Relaxed surfaces of Na3In2Sb3 (Cmcm)

Miller indices refer to the conventional cell with roughly a = 4.7 Å, b = 12.6 Å, c = 15.7 Å. A slab's termination, or an adsorbate's site, needn't be the most stable one. Unless it was free, the lattice is the bulk crystal's, which may come from another functional.

A (010) slab (8 In, 12 Na and 12 Sb atoms), relaxed in r2SCAN+rVV10:
32
Lattice="4.5603 0 0 0 15.211 0 0 0 27.5825" pbc="T T F"
Na 0 1.687 7.899
Na 0 5.918 7.899
Sb 2.28 8.395 8.481
Sb 2.28 14.422 8.481
Sb 2.28 3.803 8.747
Na 2.28 11.408 9.542
In 0 8.987 10.207
In 0 13.83 10.207
In 2.28 1.42 10.397
In 2.28 6.186 10.397
Na 0 3.803 10.994
Sb 0 11.408 11.805
Sb 0 0.885 12.124
Sb 0 6.72 12.124
Na 2.28 9.451 13.1
Na 2.28 13.365 13.1
Na 2.28 1.846 14.482
Na 2.28 5.76 14.482
Sb 0 8.491 15.458
Sb 0 14.326 15.458
Sb 0 3.803 15.778
Na 0 11.408 16.588
In 2.28 9.025 17.186
In 2.28 13.792 17.186
In 0 1.381 17.375
In 0 6.224 17.375
Na 2.28 3.803 18.04
Sb 2.28 11.408 18.835
Sb 2.28 0.789 19.101
Sb 2.28 6.816 19.101
Na 0 9.293 19.683
Na 0 13.524 19.683

A (011) slab (12 In, 18 Na and 18 Sb atoms), relaxed in r2SCAN+rVV10 with the first 22 atoms held:
48
Lattice="4.5603 0 0 0 20.5399 0 0 0 30.8358" pbc="T T F"
Na 2.28 10.997 12.002
Sb 2.28 17.679 12.202
Na 2.28 3.83 12.521
Na 2.28 14.72 13.204
Sb 2.28 0.871 13.523
Na 2.28 7.553 13.723
Sb 0 5.309 14.151
In 0 12.629 14.4
In 0 2.438 14.486
Na 0 18.522 14.493
Sb 0 9.752 14.784
Sb 2.28 13.436 16.052
In 2.28 0.21 16.35
Na 2.28 4.666 16.343
In 2.28 10.558 16.436
Sb 2.28 17.878 16.685
Na 0 15.635 17.113
Sb 0 1.777 17.313
Na 0 8.468 17.632
Na 0 19.358 18.315
Sb 0 5.509 18.634
Na 0 12.19 18.834
Na 0 19.728 7.233
Sb 0 16.646 8.384
Sb 2.28 0.501 8.827
Na 0 2.708 8.838
In 2.28 18.257 9.298
In 2.28 7.886 9.548
Na 2.28 14.392 9.489
Sb 2.28 5.011 9.64
Sb 0 8.798 11.034
Na 0 20.439 11.135
In 0 5.85 11.304
In 0 16.169 11.266
Sb 0 13.272 11.575
Sb 2.28 9.916 19.261
In 2.28 17.338 19.532
In 2.28 7.019 19.57
Na 2.28 2.749 19.7
Sb 2.28 14.39 19.801
Sb 0 18.177 21.196
Na 0 8.796 21.347
In 0 15.302 21.288
In 0 4.931 21.538
Sb 0 2.147 22.008
Na 2.28 20.48 21.998
Sb 2.28 6.542 22.452
Na 2.28 3.46 23.603
